Orthorhombic Ni7Ge from first principles

This crystal was built from Co7Ge (Pmm2; itself a constructed crystal) by replacing Co by Ni.

Method
Structure relaxed by PBEsol in the program GPAW. Also run on that structure: MS1 (VASP). Relaxed separately: the machine-learned potential MACE-MPA-0 and r2SCAN (VASP).

Computing times, on virtual CPUs of a shared Intel Xeon server
Method | k-points | One run
PBEsol (GPAW) | 9×7×8 | 5.2 min on 8 CPUs
r2SCAN (VASP) | 9×7×8 | not given
MS1 (VASP) | 9×7×8 | not given
MACE-MPA-0 | n/a | under 1 s on 1 CPU
PBEsol+DMFT (w2dynamics) | 8×8×8 | not given
One run is the wall time to compute the 8-atom cell from scratch, at fixed geometry with those k-points, plus any analysis of its bands, orbitals and charges, which differs between methods. DMFT's k-points and times are for primitive cells, which can have fewer atoms, and one run covers its bands and all the iterations of its loop.

MS1 is a meta-GGA “made simple”, with one fitted parameter. The density of states is a broadened average over interpolated bands, and can be 20% or more from the value at the Fermi level itself. The spins were started parallel, and another order may lie lower.

Structure
data_Ni7Ge
_symmetry_space_group_name_H-M 'Pmm2'
_symmetry_Int_Tables_number 25
_cell_length_a 4.047
_cell_length_b 4.952
_cell_length_c 4.272
_cell_angle_alpha 90
_cell_angle_beta 90
_cell_angle_gamma 90
loop_
_atom_site_label
_atom_site_fract_x
_atom_site_fract_y
_atom_site_fract_z
Ni1 0 0 0.0014
Ni2 0 0.5 0.0037
Ni3 0.5 0 0.6701
Ni4 0 0.2456 0.4977
Ni5 0.5 0.2472 0.166
Ge1 0.5 0.5 0.6656

Properties
Property | Method and value
Formation energy (eV/atom) | PBEsol gives −0.128, MACE-MPA-0 gives −0.106
Spin moment per atom (μB) | PBEsol gives 0.28, r2SCAN gives 0.42, MS1 gives 0.52
Volume per atom (Å³) | PBEsol gives 10.70, MACE-MPA-0 gives 11.12
Bulk modulus (GPa) | MACE-MPA-0 gives 187
Density of states at E_F (states/eV per atom) | PBEsol gives 1.59, r2SCAN gives 1.41, MS1 gives 0.78

It has no band gap in PBEsol, and the states at the Fermi level are mainly Ni d. Dynamical mean-field theory (PBEsol+DMFT in w2dynamics; U = 8.5 eV and J = 0.93 eV on Ni d) describes the paramagnet at 600 K. Such results depend on U and J. The paramagnet is a Fermi liquid. It has a mass enhancement of 1.9 and no large unscreened d moment.

Stability
At 0 K, MACE-MPA-0 finds no imaginary vibration in a supercell of 64 atoms.